Relaxed structures: In0.875Ga0.125As/Al0.5Ga0.5As0.25Sb0.75 on In0.375Al0.625As(001)

Each layer is strained to the substrate's lattice, and an alloy is one quasirandom cell.

Bulk Al0.5Ga0.5As0.25Sb0.75, strained in its (001) plane (8 Al, 4 As, 8 Ga and 12 Sb atoms), relaxed in r2SCAN+rVV10:
32
Lattice="8.235 0 0 0 8.235 0 0 0 12.3871" pbc="T T T"
Ga 4.113 4.122 0.616
Ga 4.097 8.225 0.605
Al 0.005 0.012 0.779
Ga 8.227 4.104 0.803
Sb 2.111 0.024 2.301
Sb 6.113 0.02 2.309
Sb 2.108 4.097 2.285
Sb 6.117 4.095 2.291
Ga 2.074 6.171 3.827
Al 2.18 2.067 3.943
Ga 6.06 2.081 3.948
Ga 6.154 6.153 3.856
Sb 0.003 2.08 5.436
Sb 0.014 6.147 5.421
Sb 4.098 6.162 5.429
As 4.106 2.097 5.452
Al 4.116 0.109 6.877
Ga 4.054 4.05 6.969
Al 8.23 8.227 7.011
Al 0.119 4.115 7.105
Sb 2.109 0.007 8.546
As 2.135 4.098 8.536
Sb 6.14 4.103 8.544
Sb 6.12 0.009 8.556
Al 2.18 6.065 10.037
Al 2.17 2.158 10.058
Ga 6.06 6.166 10.13
Al 6.059 2.063 10.169
Sb 0.023 2.081 11.583
As 4.086 2.072 11.603
Sb 0.013 6.151 11.583
As 4.095 6.158 11.587

A superlattice of the two layers (10 Al, 29 As, 17 Ga, 21 In and 19 Sb atoms), relaxed in r2SCAN:
96
Lattice="8.235 0 0 0 8.235 0 0 0 37.3425" pbc="T T T"
In 4.111 0.089 0.736
Ga 4.116 4.043 0.722
In 8.233 0.008 0.774
In 8.228 4.103 0.771
As 2.162 4.075 2.229
As 6.063 4.089 2.222
As 2.064 0.031 2.337
As 6.161 0.018 2.322
In 2.087 6.145 3.835
In 6.137 6.147 3.836
In 2.067 2.081 3.933
In 6.161 2.08 3.889
As 8.227 6.159 5.396
As 4.138 2.057 5.511
As 8.207 2.066 5.492
As 4.114 6.169 5.454
In 8.203 4.149 7.048
In 8.201 8.195 7.049
In 4.142 4.138 7.062
In 4.139 8.206 7.061
As 2.053 4.119 8.585
As 2.06 8.231 8.607
As 6.174 4.217 8.688
As 6.16 8.128 8.71
In 2.082 2.073 10.174
In 6.154 2.069 10.175
In 2.077 6.16 10.176
Ga 6.155 6.156 10.184
As 8.137 6.173 11.614
As 0.002 2.053 11.711
As 4.21 6.085 11.705
As 4.119 2.151 11.805
Ga 4.138 4.144 13.234
In 8.219 4.141 13.24
In 4.136 8.206 13.247
In 8.212 8.203 13.241
As 6.078 4.128 14.734
As 2.16 4.152 14.7
As 2.053 8.206 14.8
As 6.178 8.225 14.843
In 2.088 2.086 16.313
In 6.15 2.09 16.356
In 6.167 6.146 16.386
In 2.069 6.152 16.386
As 0.01 2.081 17.912
As 4.11 2.055 17.969
As 8.232 6.15 17.993
As 4.122 6.179 17.991
Al 8.225 0.031 19.289
Ga 0.002 4.08 19.346
Ga 4.114 4.115 19.324
Ga 4.13 0.001 19.356
Sb 2.052 0.037 20.908
Sb 2.07 4.086 20.915
Sb 6.164 4.089 20.917
Sb 6.185 0.03 20.962
Ga 2.047 6.18 22.428
Ga 6.192 6.15 22.479
Al 2.157 2.06 22.569
Ga 6.093 2.089 22.586
Sb 4.098 6.165 24.008
Sb 0.011 2.085 24.09
As 4.109 2.098 24.052
Sb 0.026 6.145 24.064
Al 4.119 0.105 25.472
Ga 4.058 4.059 25.568
Al 8.233 8.226 25.639
Al 0.128 4.12 25.738
As 2.145 4.102 27.147
Sb 2.119 0.007 27.152
Sb 6.116 0.009 27.162
Sb 6.141 4.107 27.155
Al 2.177 6.068 28.641
Al 2.17 2.158 28.657
Ga 6.063 6.17 28.738
Al 6.062 2.062 28.773
Sb 0.028 2.077 30.191
As 4.084 2.076 30.19
Sb 0.016 6.161 30.197
As 4.091 6.159 30.175
Ga 4.115 4.126 31.582
Ga 4.083 8.228 31.563
Al 0.021 0.017 31.792
Ga 8.227 4.106 31.795
Sb 2.142 0.03 33.306
Sb 6.083 0.029 33.26
Sb 2.123 4.097 33.258
Sb 6.103 4.102 33.265
Ga 2.111 6.16 34.817
Ga 6.114 6.177 34.812
Al 2.221 2.088 34.938
Ga 6.011 2.074 34.906
Sb 8.219 2.054 36.293
Sb 8.23 6.177 36.307
As 4.12 2.155 36.479
Sb 4.113 6.101 36.46
